Relaxed structures from a DFT study of O on N's site at the threading edge (a-type) dislocation in GaN (P63mc)

They can include metastable forms and reference structures, such as a clean host or a free molecule. Learned potentials proposed many of the starting structures, and made any amorphous part.

The defect in the dipole's cell (Ga340N339O, charge +1), relaxed in r2SCAN:
680
Lattice="27.1054 0 -0.0001 1.511 27.6512 -0.0001 0 0 10.3674" pbc="T T T"
Ga 17.973 9.807 0.004
Ga 21.074 9.773 0.005
Ga 14.908 9.944 0.001
Ga 24.166 9.85 0.004
Ga 27.197 10.043 0.001
Ga 19.515 12.539 0.011
Ga 22.583 12.561 0.011
Ga 16.491 12.692 0.006
Ga 25.594 12.763 0.005
Ga 13.498 12.896 0.001
Ga 1.447 13.056 -0.001
Ga 21.038 15.197 0.038
Ga 18.04 15.419 0.02
Ga 24.031 15.463 0.02
Ga 15.073 15.663 0.005
Ga 26.986 15.765 0.005
Ga 12.078 15.864 0.001
Ga 2.897 15.974 0.001
Ga 9.046 16.016 0
Ga 5.969 16.056 -0.001
Ga 19.607 18.143 0.036
Ga 22.456 18.161 0.037
Ga 16.732 18.416 0.009
Ga 25.329 18.476 0.009
Ga 13.704 18.606 0.003
Ga 1.268 18.684 0.004
Ga 10.625 18.748 0.001
Ga 4.376 18.796 0.001
Ga 7.507 18.816 0
Ga 18.839 21.122 0.007
Ga 23.22 21.146 0.007
Ga 15.573 21.289 0.001
Ga 26.502 21.335 0.001
Ga 2.654 21.489 -0.001
Ga 21.031 23.704 0.008
Ga 17.523 23.9 0.005
Ga 24.548 23.919 0.005
Ga 14.143 24.078 -0.001
Ga 27.949 24.102 0
Ga 15.94 26.663 0
Ga 26.14 26.668 0
N 5.211 7.796 1.948
N 6.78 7.807 1.949
N 17.978 9.821 1.948
N 21.077 9.785 1.948
N 24.169 9.863 1.947
N 14.907 9.958 1.948
N 11.878 10.147 1.944
N 27.21 10.056 1.943
N 3.034 10.377 1.922
N 8.943 10.42 1.921
N 5.987 10.651 1.897
N 19.527 12.569 1.944
N 22.571 12.59 1.944
N 16.504 12.708 1.946
N 25.581 12.778 1.943
N 13.51 12.918 1.945
N 1.434 13.069 1.938
N 10.533 13.138 1.937
N 4.437 13.295 1.928
N 7.526 13.316 1.927
N 21.037 15.306 1.93
N 18.048 15.431 1.947
N 24.021 15.473 1.946
N 15.085 15.687 1.947
N 26.971 15.784 1.944
N 12.089 15.882 1.943
N 2.884 15.991 1.939
N 9.058 16.033 1.939
N 5.969 16.07 1.938
N 19.582 18.102 1.925
N 22.478 18.118 1.925
N 16.7 18.438 1.945
N 25.357 18.495 1.944
N 13.689 18.622 1.945
N 1.28 18.695 1.944
N 4.381 18.802 1.944
N 7.51 18.822 1.944
N 10.625 18.758 1.945
N 18.592 21.151 1.936
N 23.461 21.172 1.936
N 19.521 1.532 1.962
N 16.193 1.589 1.963
N 22.857 1.575 1.963
N 12.819 1.746 1.962
N 26.249 1.726 1.962
N 2.559 1.909 1.964
N 9.422 1.924 1.965
N 5.994 2.086 1.971
N 17.882 4.281 1.958
N 21.164 4.267 1.958
N 24.472 4.336 1.959
N 14.587 4.373 1.959
N 0.729 4.495 1.961
N 11.243 4.535 1.961
N 4.167 4.706 1.969
N 7.818 4.726 1.97
N 19.524 7.013 1.954
N 22.733 7.034 1.954
N 16.323 7.077 1.954
N 25.954 7.146 1.953
N 13.121 7.214 1.954
N 2.092 7.361 1.95
N 9.892 7.414 1.951
N 15.494 21.299 1.951
N 26.576 21.34 1.951
N 12.318 21.447 1.951
N 2.676 21.483 1.951
N 9.115 21.537 1.951
N 5.897 21.551 1.951
N 21.031 23.638 1.983
N 17.515 23.884 1.969
N 24.555 23.899 1.969
N 14.139 24.061 1.96
N 27.953 24.08 1.96
N 4.197 24.222 1.959
N 10.809 24.21 1.959
N 7.507 24.268 1.958
N 19.351 26.461 1.969
N 22.713 26.461 1.969
N 15.942 26.636 1.964
N 26.139 26.636 1.964
N 2.441 26.813 1.962
N 12.555 26.813 1.962
N 5.83 26.966 1.964
N 9.18 26.967 1.964
Ga 19.916 19.944 2.516
Ga 22.141 19.96 2.515
Ga 17.85 0.677 2.589
Ga 21.192 0.675 2.59
Ga 14.471 0.829 2.59
Ga 24.585 0.825 2.591
Ga 0.888 1 2.591
Ga 11.084 1.004 2.591
Ga 4.308 1.17 2.588
Ga 7.68 1.172 2.588
Ga 16.216 3.439 2.589
Ga 19.52 3.382 2.59
Ga 22.831 3.424 2.59
Ga 12.88 3.589 2.59
Ga 26.186 3.565 2.59
Ga 2.483 3.75 2.594
Ga 9.498 3.768 2.593
Ga 5.995 3.965 2.594
Ga 17.907 6.123 2.591
Ga 21.135 6.107 2.592
Ga 14.685 6.217 2.59
Ga 24.374 6.176 2.591
Ga 0.53 6.331 2.589
Ga 11.448 6.377 2.588
Ga 3.82 6.53 2.59
Ga 8.174 6.552 2.59
Ga 19.519 8.848 2.596
Ga 16.4 8.916 2.595
Ga 22.65 8.868 2.596
Ga 25.758 8.98 2.596
Ga 13.322 9.057 2.594
Ga 1.702 9.185 2.595
Ga 10.29 9.246 2.594
Ga 4.611 9.552 2.587
Ga 7.378 9.57 2.586
Ga 17.976 11.647 2.599
Ga 21.057 11.606 2.601
Ga 24.134 11.689 2.599
Ga 14.941 11.797 2.595
Ga 27.155 11.894 2.594
Ga 11.944 11.997 2.591
Ga 3.009 12.197 2.59
Ga 8.972 12.24 2.589
Ga 5.988 12.406 2.589
Ga 19.505 14.375 2.608
Ga 22.581 14.395 2.608
Ga 16.491 14.535 2.599
Ga 25.59 14.603 2.599
Ga 13.52 14.765 2.593
Ga 1.442 14.897 2.593
Ga 10.528 14.969 2.59
Ga 4.448 15.098 2.592
Ga 7.507 15.12 2.591
Ga 21.036 17.089 2.611
Ga 18.051 17.245 2.601
Ga 24.02 17.286 2.602
Ga 15.128 17.532 2.595
Ga 26.94 17.619 2.595
Ga 12.114 17.719 2.591
Ga 2.862 17.813 2.592
Ga 5.952 17.891 2.59
Ga 9.052 17.857 2.59
Ga 16.98 20.266 2.593
Ga 25.084 20.316 2.593
Ga 13.857 20.455 2.587
Ga 28.224 20.52 2.588
Ga 4.308 20.629 2.588
Ga 10.691 20.589 2.587
Ga 7.504 20.651 2.588
Ga 19.159 22.922 2.595
Ga 22.906 22.94 2.595
Ga 15.761 23.123 2.586
Ga 26.318 23.159 2.587
Ga 2.562 23.313 2.587
Ga 12.433 23.28 2.586
Ga 5.864 23.385 2.587
Ga 9.144 23.372 2.587
Ga 21.031 25.55 2.589
Ga 17.599 25.723 2.59
Ga 24.472 25.735 2.59
Ga 14.205 25.898 2.589
Ga 27.885 25.913 2.59
Ga 4.167 26.063 2.588
Ga 7.506 26.111 2.588
Ga 10.837 26.053 2.588
N 17.912 6.129 4.545
N 21.128 6.115 4.545
N 14.71 6.218 4.543
N 24.348 6.183 4.543
N 0.447 6.324 4.539
N 11.534 6.364 4.539
N 3.561 6.49 4.519
N 8.437 6.51 4.519
N 19.516 8.845 4.54
N 16.404 8.908 4.539
N 22.643 8.865 4.54
N 13.341 9.043 4.536
N 25.741 8.97 4.536
N 1.662 9.167 4.53
N 10.333 9.223 4.53
N 4.539 9.538 4.499
N 7.453 9.555 4.499
N 17.969 11.635 4.538
N 21.056 11.598 4.539
N 24.139 11.677 4.536
N 14.939 11.784 4.537
N 27.157 11.882 4.534
N 11.943 11.978 4.535
N 3.004 12.193 4.521
N 8.979 12.235 4.521
N 5.989 12.371 4.509
N 19.502 14.353 4.537
N 22.585 14.374 4.537
N 16.494 14.528 4.537
N 25.589 14.598 4.536
N 13.518 14.747 4.537
N 1.444 14.889 4.532
N 10.523 14.958 4.531
N 4.453 15.083 4.526
N 7.5 15.104 4.526
N 21.038 17.016 4.523
N 18.086 17.248 4.529
N 23.988 17.291 4.529
N 15.151 17.518 4.54
N 26.918 17.611 4.538
N 12.122 17.709 4.538
N 2.854 17.806 4.536
N 9.05 17.848 4.535
N 5.948 17.885 4.535
N 17.135 20.25 4.549
N 24.933 20.303 4.549
N 13.907 20.45 4.548
N 28.175 20.52 4.547
N 4.292 20.634 4.544
N 10.704 20.589 4.544
N 7.502 20.655 4.543
N 5.861 23.4 4.549
N 9.145 23.385 4.549
N 17.847 0.698 4.557
N 21.195 0.698 4.557
N 14.472 0.851 4.554
N 24.584 0.852 4.554
N 0.885 1.029 4.555
N 11.086 1.028 4.555
N 4.312 1.203 4.559
N 7.676 1.203 4.559
N 19.519 3.398 4.551
N 22.828 3.443 4.551
N 16.218 3.455 4.551
N 12.889 3.603 4.551
N 26.176 3.585 4.551
N 2.469 3.765 4.558
N 9.513 3.779 4.558
N 5.995 4.026 4.57
N 20.244 19.858 4.56
N 21.815 19.869 4.56
N 19.207 22.938 4.566
N 22.859 22.958 4.566
N 15.785 23.129 4.556
N 26.295 23.17 4.555
N 2.553 23.329 4.551
N 12.441 23.292 4.551
N 21.032 25.578 4.565
N 17.605 25.74 4.558
N 24.466 25.756 4.558
N 14.209 25.918 4.555
N 27.881 25.939 4.554
N 4.168 26.09 4.554
N 7.505 26.133 4.553
N 10.834 26.076 4.554
Ga 4.885 7.713 5.083
Ga 7.111 7.729 5.084
Ga 16.188 1.614 5.181
Ga 19.52 1.556 5.181
Ga 22.86 1.604 5.181
Ga 12.819 1.77 5.181
Ga 26.248 1.755 5.181
Ga 2.555 1.934 5.181
Ga 9.426 1.946 5.18
Ga 5.995 2.12 5.178
Ga 17.881 4.293 5.18
Ga 21.162 4.281 5.18
Ga 14.591 4.386 5.178
Ga 24.466 4.353 5.178
Ga 0.711 4.508 5.176
Ga 11.262 4.545 5.175
Ga 4.122 4.734 5.181
Ga 7.867 4.752 5.182
Ga 19.522 7.013 5.182
Ga 22.72 7.034 5.181
Ga 16.333 7.075 5.18
Ga 25.911 7.145 5.179
Ga 13.166 7.21 5.177
Ga 1.947 7.351 5.178
Ga 10.042 7.401 5.177
Ga 17.972 9.806 5.187
Ga 21.074 9.77 5.188
Ga 24.167 9.849 5.187
Ga 14.908 9.944 5.184
Ga 27.197 10.043 5.184
Ga 11.894 10.131 5.182
Ga 3.014 10.374 5.177
Ga 8.968 10.416 5.176
Ga 5.99 10.574 5.164
Ga 19.517 12.539 5.193
Ga 22.581 12.561 5.193
Ga 16.493 12.692 5.188
Ga 25.592 12.763 5.188
Ga 13.498 12.897 5.184
Ga 1.447 13.056 5.183
Ga 10.525 13.125 5.181
Ga 4.453 13.266 5.18
Ga 7.514 13.286 5.18
Ga 21.038 15.252 5.199
Ga 18.047 15.423 5.192
Ga 24.025 15.466 5.192
Ga 15.074 15.666 5.187
Ga 26.985 15.768 5.187
Ga 12.078 15.865 5.185
Ga 2.898 15.974 5.185
Ga 9.046 16.016 5.183
Ga 5.97 16.056 5.183
Ga 19.64 18.103 5.191
Ga 22.423 18.12 5.192
Ga 16.727 18.422 5.193
Ga 25.333 18.482 5.194
Ga 13.699 18.608 5.187
Ga 1.273 18.685 5.187
Ga 10.623 18.748 5.185
Ga 4.378 18.797 5.184
Ga 7.507 18.816 5.184
Ga 18.841 21.122 5.189
Ga 23.218 21.144 5.188
Ga 15.571 21.291 5.184
Ga 26.503 21.337 5.184
Ga 12.338 21.449 5.182
Ga 2.655 21.49 5.182
Ga 9.117 21.543 5.182
Ga 5.892 21.558 5.182
Ga 21.031 23.704 5.19
Ga 17.523 23.902 5.188
Ga 24.548 23.92 5.188
Ga 14.142 24.079 5.183
Ga 27.949 24.103 5.183
Ga 4.197 24.244 5.181
Ga 10.808 24.228 5.181
Ga 7.506 24.285 5.181
Ga 19.345 26.496 5.182
Ga 22.719 26.498 5.182
Ga 15.939 26.664 5.184
Ga 26.14 26.668 5.184
Ga 2.443 26.843 5.182
Ga 12.553 26.839 5.182
Ga 5.834 26.993 5.18
Ga 9.175 26.992 5.18
N 19.521 1.532 7.146
N 16.193 1.589 7.147
N 22.857 1.575 7.147
N 12.819 1.746 7.146
N 26.249 1.726 7.146
N 2.559 1.909 7.148
N 9.422 1.924 7.148
N 17.882 4.28 7.142
N 21.164 4.266 7.142
N 24.472 4.336 7.142
N 14.587 4.373 7.143
N 0.73 4.495 7.145
N 11.243 4.535 7.145
N 19.524 7.012 7.137
N 22.733 7.033 7.137
N 16.323 7.077 7.137
N 25.954 7.146 7.137
N 13.121 7.214 7.138
N 2.092 7.361 7.134
N 9.892 7.414 7.134
N 5.211 7.796 7.132
N 6.78 7.807 7.133
N 17.977 9.819 7.132
N 21.077 9.783 7.133
N 24.169 9.861 7.131
N 14.907 9.957 7.131
N 11.878 10.147 7.127
N 27.21 10.056 7.127
N 3.034 10.377 7.106
N 8.943 10.42 7.105
N 5.987 10.651 7.081
N 19.526 12.564 7.129
N 22.572 12.585 7.129
N 16.504 12.708 7.13
N 25.581 12.777 7.127
N 13.51 12.918 7.129
N 1.434 13.069 7.121
N 10.533 13.138 7.12
N 4.437 13.295 7.111
N 7.526 13.316 7.111
N 21.037 15.293 7.138
N 18.047 15.431 7.125
N 24.022 15.473 7.124
N 15.084 15.687 7.131
N 26.972 15.784 7.128
N 12.088 15.882 7.126
N 2.885 15.992 7.123
N 9.058 16.033 7.122
N 5.969 16.07 7.122
N 19.57 18.11 7.12
N 22.489 18.127 7.12
N 16.696 18.44 7.132
N 25.361 18.497 7.131
N 13.687 18.622 7.13
N 1.283 18.696 7.128
N 4.381 18.802 7.128
N 7.51 18.822 7.128
N 10.624 18.758 7.129
N 18.589 21.154 7.12
N 23.463 21.174 7.12
N 15.494 21.299 7.135
N 26.577 21.341 7.135
N 12.317 21.447 7.135
N 2.676 21.483 7.135
N 9.114 21.537 7.135
N 5.898 21.551 7.135
N 14.138 24.061 7.144
N 27.953 24.08 7.144
N 4.197 24.222 7.142
N 10.809 24.21 7.142
N 7.507 24.268 7.142
N 15.941 26.637 7.148
N 26.139 26.636 7.148
N 2.441 26.813 7.146
N 12.555 26.814 7.146
N 5.83 26.966 7.147
N 9.18 26.967 7.148
N 5.994 2.086 7.155
N 4.167 4.706 7.153
N 7.818 4.726 7.154
N 21.03 23.638 7.166
N 17.515 23.885 7.153
N 24.555 23.9 7.153
N 19.351 26.461 7.153
N 22.713 26.461 7.153
Ga 21.036 17.09 7.691
Ga 19.915 19.946 7.681
Ga 22.142 19.962 7.682
Ga 17.85 0.677 7.773
Ga 21.192 0.675 7.773
Ga 14.471 0.829 7.774
Ga 24.585 0.825 7.774
Ga 0.888 1 7.775
Ga 11.084 1.004 7.775
Ga 4.308 1.17 7.772
Ga 7.68 1.172 7.772
Ga 16.216 3.439 7.773
Ga 19.52 3.382 7.774
Ga 22.831 3.423 7.773
Ga 12.88 3.589 7.773
Ga 26.186 3.565 7.774
Ga 2.483 3.75 7.777
Ga 9.498 3.768 7.777
Ga 5.995 3.965 7.778
Ga 17.907 6.123 7.775
Ga 21.135 6.107 7.775
Ga 14.684 6.217 7.774
Ga 24.374 6.176 7.774
Ga 0.53 6.331 7.773
Ga 11.448 6.377 7.772
Ga 3.82 6.53 7.773
Ga 8.174 6.552 7.774
Ga 19.519 8.847 7.78
Ga 16.399 8.916 7.779
Ga 22.65 8.867 7.78
Ga 25.759 8.979 7.779
Ga 13.322 9.057 7.778
Ga 1.702 9.185 7.779
Ga 10.29 9.246 7.777
Ga 4.611 9.552 7.77
Ga 7.378 9.57 7.769
Ga 17.975 11.645 7.781
Ga 21.057 11.604 7.783
Ga 24.136 11.687 7.78
Ga 14.941 11.797 7.778
Ga 27.156 11.894 7.776
Ga 11.944 11.997 7.774
Ga 3.009 12.196 7.774
Ga 8.972 12.24 7.773
Ga 5.988 12.406 7.772
Ga 19.499 14.369 7.781
Ga 22.587 14.39 7.781
Ga 16.491 14.536 7.779
Ga 25.59 14.603 7.778
Ga 13.519 14.764 7.775
Ga 1.442 14.897 7.775
Ga 10.527 14.969 7.774
Ga 4.448 15.098 7.775
Ga 7.507 15.12 7.775
Ga 18.045 17.243 7.776
Ga 24.026 17.285 7.777
Ga 15.124 17.531 7.776
Ga 26.943 17.618 7.777
Ga 12.113 17.719 7.775
Ga 2.863 17.813 7.776
Ga 5.953 17.891 7.774
Ga 9.052 17.856 7.774
Ga 16.979 20.266 7.775
Ga 25.084 20.316 7.775
Ga 13.856 20.455 7.771
Ga 28.224 20.52 7.772
Ga 4.308 20.629 7.772
Ga 10.691 20.589 7.771
Ga 7.504 20.651 7.772
Ga 19.158 22.923 7.777
Ga 22.906 22.941 7.776
Ga 15.761 23.123 7.769
Ga 26.318 23.16 7.77
Ga 2.562 23.313 7.771
Ga 12.432 23.28 7.77
Ga 5.864 23.385 7.771
Ga 9.144 23.372 7.771
Ga 21.031 25.55 7.772
Ga 17.598 25.723 7.773
Ga 24.472 25.735 7.774
Ga 14.205 25.898 7.773
Ga 27.885 25.913 7.773
Ga 4.167 26.063 7.772
Ga 7.506 26.111 7.771
Ga 10.837 26.053 7.772
N 17.847 0.697 9.741
N 21.195 0.698 9.741
N 14.472 0.85 9.738
N 24.583 0.852 9.738
N 0.885 1.028 9.739
N 11.086 1.027 9.739
N 4.312 1.203 9.743
N 7.676 1.203 9.743
N 19.519 3.398 9.735
N 22.828 3.443 9.734
N 16.218 3.455 9.734
N 12.89 3.603 9.734
N 26.176 3.585 9.734
N 2.469 3.765 9.742
N 9.513 3.779 9.742
N 17.913 6.13 9.728
N 21.128 6.117 9.729
N 14.711 6.218 9.727
N 24.348 6.184 9.727
N 0.446 6.324 9.723
N 11.534 6.364 9.723
N 3.561 6.49 9.702
N 8.438 6.51 9.703
N 19.517 8.848 9.724
N 16.404 8.91 9.722
N 22.643 8.868 9.723
N 13.341 9.043 9.72
N 25.74 8.972 9.72
N 1.662 9.167 9.714
N 10.333 9.223 9.714
N 4.539 9.538 9.682
N 7.453 9.555 9.682
N 17.97 11.639 9.721
N 21.056 11.604 9.723
N 24.138 11.681 9.719
N 14.939 11.784 9.72
N 27.157 11.882 9.717
N 11.942 11.978 9.718
N 3.004 12.192 9.705
N 8.979 12.235 9.705
N 5.989 12.371 9.693
N 19.502 14.369 9.715
N 22.585 14.391 9.715
N 16.496 14.529 9.719
N 25.587 14.599 9.718
N 13.518 14.747 9.72
N 1.443 14.888 9.715
N 10.523 14.958 9.715
N 4.452 15.083 9.71
N 7.5 15.104 9.71
O 21.037 17.021 9.692
N 18.117 17.24 9.71
N 23.958 17.283 9.71
N 15.16 17.515 9.722
N 26.909 17.607 9.72
N 12.126 17.708 9.722
N 2.85 17.805 9.72
N 9.051 17.848 9.719
N 5.947 17.885 9.719
N 20.248 19.838 9.734
N 21.813 19.85 9.734
N 17.14 20.244 9.733
N 24.928 20.297 9.732
N 13.909 20.448 9.731
N 28.173 20.518 9.73
N 4.291 20.633 9.727
N 10.705 20.589 9.728
N 7.502 20.654 9.727
N 19.21 22.932 9.749
N 22.857 22.953 9.749
N 15.786 23.126 9.74
N 26.294 23.167 9.739
N 2.552 23.328 9.735
N 12.441 23.291 9.735
N 5.861 23.399 9.733
N 9.145 23.385 9.733
N 21.032 25.576 9.749
N 17.605 25.739 9.742
N 24.465 25.755 9.741
N 14.209 25.917 9.738
N 27.88 25.938 9.738
N 4.168 26.089 9.738
N 7.505 26.132 9.737
N 10.834 26.076 9.738
N 5.995 4.026 9.754
Ga 4.885 7.713 10.267
Ga 7.111 7.729 10.268
Ga 5.99 10.574 10.348
Ga 16.188 1.614 10.364
Ga 19.52 1.556 10.364
Ga 22.86 1.604 10.365
Ga 12.819 1.77 10.364
Ga 26.248 1.754 10.365
Ga 2.555 1.934 10.364
Ga 9.426 1.946 10.364
Ga 5.995 2.12 10.361
Ga 17.881 4.294 10.363
Ga 21.162 4.282 10.364
Ga 14.592 4.386 10.361
Ga 24.466 4.354 10.362
Ga 0.711 4.508 10.359
Ga 11.262 4.545 10.358
Ga 4.122 4.734 10.365
Ga 7.867 4.752 10.366
Ga 19.522 7.014 10.366
Ga 22.72 7.036 10.365
Ga 16.333 7.076 10.364
Ga 25.911 7.146 10.362
Ga 13.166 7.21 10.361
Ga 1.947 7.351 10.361
Ga 10.042 7.4 10.361
Ga 11.894 10.13 10.366
Ga 3.014 10.374 10.361
Ga 8.968 10.416 10.36
Ga 10.525 13.124 10.365
Ga 4.453 13.265 10.364
Ga 7.514 13.286 10.364
Ga 12.339 21.448 10.366
Ga 9.118 21.542 10.366
Ga 5.892 21.558 10.365
Ga 4.197 24.243 10.365
Ga 10.808 24.227 10.365
Ga 7.506 24.284 10.365
Ga 19.345 26.496 10.366
Ga 22.719 26.498 10.366
Ga 2.442 26.842 10.366
Ga 12.553 26.839 10.366
Ga 5.834 26.993 10.364
Ga 9.175 26.991 10.364
